Relaxed crystal structures

YF3 (P-3c1), relaxed in r2SCAN:
{"group": "P-3c1", "cell": {"a": 6.765, "c": 6.95}, "sites": [["Y", "6f", 0.3458, 0, 0.25], ["F", "2a", 0, 0, 0.25], ["F", "4d", "1/3", "2/3", 0.1822], ["F", "12g", 0.0675, 0.3742, 0.9211]]}

YRhTe (F-43m), relaxed in r2SCAN:
{"group": "F-43m", "cell": {"a": 6.501}, "sites": [["Y", "4a", 0, 0, 0], ["Rh", "4c", 0.25, 0.25, 0.25], ["Te", "4b", 0.5, 0.5, 0.5]]}

YZrCoNiSb2 (R3m), relaxed in r2SCAN:
{"group": "R3m", "cell": {"a": 4.361, "c": 21.652}, "sites": [["Y", "3a", 0, 0, 0], ["Zr", "3a", 0, 0, 0.4989], ["Co", "3a", 0, 0, 0.1278], ["Ni", "3a", 0, 0, 0.6194], ["Sb", "3a", 0, 0, 0.2465], ["Sb", "3a", 0, 0, 0.7527]]}

YZr2Co2NiSb3 (P3m1), relaxed in r2SCAN:
{"group": "P3m1", "cell": {"a": 4.334, "c": 10.736}, "sites": [["Y", "1a", 0, 0, 0], ["Zr", "1b", "1/3", "2/3", 0.3349], ["Zr", "1c", "2/3", "1/3", 0.6595], ["Co", "1a", 0, 0, 0.2587], ["Co", "1b", "1/3", "2/3", 0.5797], ["Ni", "1c", "2/3", "1/3", 0.9017], ["Sb", "1a", 0, 0, 0.4985], ["Sb", "1b", "1/3", "2/3", 0.8224], ["Sb", "1c", "2/3", "1/3", 0.1741]]}

YNbCo2Sb2 (P-4m2), relaxed in r2SCAN:
{"group": "P-4m2", "cell": {"a": 4.314, "c": 6.101}, "sites": [["Y", "1a", 0, 0, 0], ["Nb", "1c", 0.5, 0.5, 0.5], ["Sb", "1b", 0.5, 0.5, 0], ["Sb", "1d", 0, 0, 0.5], ["Co", "2g", 0, 0.5, 0.277]]}

YZr2Co3Sb2Te (P3m1), relaxed in r2SCAN:
{"group": "P3m1", "cell": {"a": 4.327, "c": 10.695}, "sites": [["Y", "1a", 0, 0, 0], ["Zr", "1b", "1/3", "2/3", 0.3357], ["Zr", "1c", "2/3", "1/3", 0.6609], ["Co", "1a", 0, 0, 0.2601], ["Co", "1b", "1/3", "2/3", 0.5828], ["Co", "1c", "2/3", "1/3", 0.8972], ["Sb", "1a", 0, 0, 0.4997], ["Te", "1b", "1/3", "2/3", 0.8255], ["Sb", "1c", "2/3", "1/3", 0.173]]}

YCoTe (F-43m), relaxed in r2SCAN:
{"group": "F-43m", "cell": {"a": 6.266}, "sites": [["Y", "4a", 0, 0, 0], ["Co", "4c", 0.25, 0.25, 0.25], ["Te", "4b", 0.5, 0.5, 0.5]]}

YZr2Co2NiSb3 (Imm2), relaxed in r2SCAN:
{"group": "Imm2", "cell": {"a": 4.336, "b": 13.081, "c": 6.157}, "sites": [["Y", "2a", 0, 0, 0], ["Zr", "4d", 0, 0.332, 0.0052], ["Ni", "2b", 0, 0.5, 0.2372], ["Co", "4d", 0, 0.1726, 0.2614], ["Sb", "2a", 0, 0, 0.4947], ["Sb", "4d", 0, 0.3303, 0.5091]]}

YZr2Co2NiSb3 (P3m1), relaxed in r2SCAN:
{"group": "P3m1", "cell": {"a": 4.336, "c": 21.452}, "sites": [["Y", "1a", 0, 0, 0], ["Y", "1c", "2/3", "1/3", 0.8248], ["Zr", "1b", "1/3", "2/3", 0.1677], ["Zr", "1c", "2/3", "1/3", 0.3299], ["Zr", "1a", 0, 0, 0.4919], ["Zr", "1b", "1/3", "2/3", 0.6541], ["Co", "1a", 0, 0, 0.1295], ["Co", "1b", "1/3", "2/3", 0.2905], ["Co", "1c", "2/3", "1/3", 0.4525], ["Co", "1a", 0, 0, 0.6141], ["Ni", "1b", "1/3", "2/3", 0.7748], ["Ni", "1c", "2/3", "1/3", 0.9525], ["Sb", "1c", "2/3", "1/3", 0.0873], ["Sb", "1a", 0, 0, 0.2495], ["Sb", "1b", "1/3", "2/3", 0.4114], ["Sb", "1c", "2/3", "1/3", 0.5734], ["Sb", "1a", 0, 0, 0.7356], ["Sb", "1b", "1/3", "2/3", 0.9112]]}
